Relaxed crystal structures

CdAlSbSe (I212121), relaxed in r2SCAN+rVV10:
{"group": "I2_12_12_1", "cell": {"a": 6.39, "b": 6.265, "c": 11.423}, "sites": [["Cd", "4c", 0, 0.25, 0.1185], ["Al", "4c", 0, 0.25, 0.634], ["Se", "4a", 0.7114, 0, 0.25], ["Sb", "4b", 0.25, 0.9693, 0]]}
